Relaxed surfaces of Pt3In2S2 (R-3m)

Miller indices refer to the conventional cell with roughly a = 5.7 Å, c = 13.7 Å. A slab's termination, or an adsorbate's site, needn't be the most stable one. Unless it was free, the lattice is the bulk crystal's, which may come from another functional.

A (0001) slab (12 In, 18 Pt and 12 S atoms), relaxed in r2SCAN with the first 16 atoms held:
42
Lattice="5.9126 0 0 0 10.2408 0 0 0 27.7659" pbc="T T F"
In 0 3.414 11.645
In 2.956 8.534 11.645
S 2.956 1.707 12.304
S 0 6.827 12.304
In 0 0 13.883
Pt 2.956 0 13.883
Pt 1.478 2.56 13.883
Pt 4.434 2.56 13.883
Pt 0 5.12 13.883
In 2.956 5.12 13.883
Pt 1.478 7.681 13.883
Pt 4.434 7.681 13.883
S 0 3.414 15.462
S 2.956 8.534 15.462
In 2.956 1.707 16.121
In 0 6.827 16.121
In 0 0.006 6.985
S 0 3.458 7.828
S 2.956 8.49 7.817
Pt 0 1.712 9.414
Pt 1.483 9.388 9.426
Pt 4.43 9.388 9.426
In 2.956 1.738 9.472
Pt 1.46 4.256 9.489
Pt 4.452 4.256 9.489
In 0 6.799 9.473
Pt 2.956 6.846 9.496
S 0 0.002 10.979
S 2.956 5.118 11.001
S 2.956 5.123 16.765
S 0 10.239 16.787
Pt 1.483 0.853 18.34
Pt 4.43 0.853 18.34
In 0 3.442 18.293
Pt 2.956 3.395 18.27
Pt 1.46 5.985 18.276
Pt 4.452 5.985 18.276
In 2.956 8.503 18.294
Pt 0 8.529 18.352
S 2.956 1.751 19.949
S 0 6.783 19.938
In 0 10.234 20.781

A (0001) slab (6 In, 9 Pt and 6 S atoms), relaxed in r2SCAN with the first 7 atoms held:
21
Lattice="5.9126 0 0 -2.9563 5.1204 0 0 0 27.1073" pbc="T T F"
In 0 3.414 11.645
S 2.956 1.707 12.304
In 0 0 13.883
Pt 2.956 0 13.883
Pt -1.478 2.56 13.883
Pt 1.478 2.56 13.883
S 0 3.414 15.462
In 0 0 7.009
S 0 3.414 7.792
Pt 0 1.712 9.434
Pt -1.474 4.264 9.434
Pt 1.474 4.264 9.434
In 2.956 1.707 9.497
S 0 0 10.976
In 2.956 1.707 16.106
S 0 0 16.756
Pt 1.498 0.865 18.279
Pt 4.414 0.865 18.279
In 0 3.414 18.329
Pt 2.956 3.39 18.279
S 2.956 1.707 19.91
